Relaxed surfaces of Pt5TiSi (I4/mmm)

Miller indices refer to the conventional cell with roughly a = 3.9 Å, c = 27.4 Å. A slab's termination, or an adsorbate's site, needn't be the most stable one. Unless it was free, the lattice is the bulk crystal's, which may come from another functional.

A (001) slab with O added as an adsorbate (OPt20Si4Ti4), relaxed in RPBE with the first 23 atoms held:
29
Lattice="5.6502 0 0 0 5.6502 0 0 0 28.5701" pbc="T T F"
Si 0 0 6.422
Pt 1.442 1.441 7.623
Pt 4.209 1.441 7.623
Pt 1.442 4.209 7.623
Pt 4.209 4.209 7.623
Si 2.825 0 9.09
Si 0 2.825 9.09
Pt 1.413 1.413 10.564
Pt 4.238 1.413 10.564
Pt 1.413 4.238 10.564
Pt 4.238 4.238 10.564
Ti 0 0 12.497
Ti 2.825 2.825 12.497
Pt 2.825 0 12.594
Pt 0 2.825 12.594
Pt 1.413 1.413 14.53
Pt 4.238 1.413 14.53
Pt 1.413 4.238 14.53
Pt 4.238 4.238 14.53
Pt 2.825 0 16.467
Pt 0 2.825 16.467
Ti 0 0 16.563
Ti 2.825 2.825 16.563
Pt 1.433 1.392 18.407
Pt 4.217 1.392 18.407
Pt 1.433 4.258 18.407
Pt 4.217 4.258 18.407
Si 0 2.825 19.793
O 0 2.825 21.351

A (001) slab with O added as an adsorbate (OPt20Si4Ti4), relaxed in RPBE with the first 21 atoms held:
29
Lattice="5.6502 0 0 0 5.6502 0 0 0 28.5701" pbc="T T F"
Si 0 2.825 6.426
Pt 1.449 1.376 7.634
Pt 4.201 1.376 7.634
Pt 1.449 4.274 7.634
Pt 4.201 4.274 7.634
Ti 0 0 9.507
Ti 2.825 2.825 9.507
Pt 2.825 0 9.604
Pt 0 2.825 9.604
Pt 1.413 1.413 11.54
Pt 4.238 1.413 11.54
Pt 1.413 4.238 11.54
Pt 4.238 4.238 11.54
Pt 2.825 0 13.476
Pt 0 2.825 13.476
Ti 0 0 13.573
Ti 2.825 2.825 13.573
Pt 1.413 1.413 15.506
Pt 4.238 1.413 15.506
Pt 1.413 4.238 15.506
Pt 4.238 4.238 15.506
Si 2.825 0 17.068
Si 0 2.826 17.068
Pt 1.433 1.434 18.478
Pt 4.217 1.434 18.478
Pt 1.433 4.217 18.478
Pt 4.217 4.218 18.478
Si 0.001 0 19.854
O 0.001 0 21.405

A (001) slab with CO added as an adsorbate (COPt20Si4Ti4), relaxed in RPBE with the first 23 atoms held:
30
Lattice="5.6502 0 0 0 5.6502 0 0 0 28.5701" pbc="T T F"
Si 0 0 6.422
Pt 1.442 1.441 7.623
Pt 4.209 1.441 7.623
Pt 1.442 4.209 7.623
Pt 4.209 4.209 7.623
Si 2.825 0 9.09
Si 0 2.825 9.09
Pt 1.413 1.413 10.564
Pt 4.238 1.413 10.564
Pt 1.413 4.238 10.564
Pt 4.238 4.238 10.564
Ti 0 0 12.497
Ti 2.825 2.825 12.497
Pt 2.825 0 12.594
Pt 0 2.825 12.594
Pt 1.413 1.413 14.53
Pt 4.238 1.413 14.53
Pt 1.413 4.238 14.53
Pt 4.238 4.238 14.53
Pt 2.825 0 16.467
Pt 0 2.825 16.467
Ti 0 0 16.563
Ti 2.825 2.825 16.563
Pt 1.432 4.29 18.418
Pt 4.217 4.289 18.418
Pt 1.436 1.435 18.552
Pt 4.215 1.435 18.553
Si 0 2.953 19.758
C 2.825 0.926 19.99
O 2.826 0.673 21.141

A (001) slab with CO added as an adsorbate (COPt20Si4Ti4), relaxed in RPBE with the first 23 atoms held:
30
Lattice="5.6502 0 0 0 5.6502 0 0 0 28.5701" pbc="T T F"
Si 0 0 6.422
Pt 1.442 1.441 7.623
Pt 4.209 1.441 7.623
Pt 1.442 4.209 7.623
Pt 4.209 4.209 7.623
Si 2.825 0 9.09
Si 0 2.825 9.09
Pt 1.413 1.413 10.564
Pt 4.238 1.413 10.564
Pt 1.413 4.238 10.564
Pt 4.238 4.238 10.564
Ti 0 0 12.497
Ti 2.825 2.825 12.497
Pt 2.825 0 12.594
Pt 0 2.825 12.594
Pt 1.413 1.413 14.53
Pt 4.238 1.413 14.53
Pt 1.413 4.238 14.53
Pt 4.238 4.238 14.53
Pt 2.825 0 16.467
Pt 0 2.825 16.467
Ti 0 0 16.563
Ti 2.825 2.825 16.563
Pt 1.444 1.381 18.485
Pt 4.206 1.381 18.485
Pt 1.444 4.269 18.485
Pt 4.206 4.269 18.485
C 2.825 0 19.709
Si 0 2.825 19.725
O 2.825 0 20.907

A (001) slab with CO added as an adsorbate (COPt20Si4Ti4), relaxed in RPBE with the first 23 atoms held:
30
Lattice="5.6502 0 0 0 5.6502 0 0 0 28.5701" pbc="T T F"
Si 0 0 6.422
Pt 1.442 1.441 7.623
Pt 4.209 1.441 7.623
Pt 1.442 4.209 7.623
Pt 4.209 4.209 7.623
Si 2.825 0 9.09
Si 0 2.825 9.09
Pt 1.413 1.413 10.564
Pt 4.238 1.413 10.564
Pt 1.413 4.238 10.564
Pt 4.238 4.238 10.564
Ti 0 0 12.497
Ti 2.825 2.825 12.497
Pt 2.825 0 12.594
Pt 0 2.825 12.594
Pt 1.413 1.413 14.53
Pt 4.238 1.413 14.53
Pt 1.413 4.238 14.53
Pt 4.238 4.238 14.53
Pt 2.825 0 16.467
Pt 0 2.825 16.467
Ti 0 0 16.563
Ti 2.825 2.825 16.563
Pt 1.448 1.377 18.429
Pt 4.202 1.377 18.429
Pt 1.448 4.273 18.429
Pt 4.201 4.274 18.429
Si 0 2.825 19.625
C 0.013 2.816 21.475
O 0.03 2.802 22.634
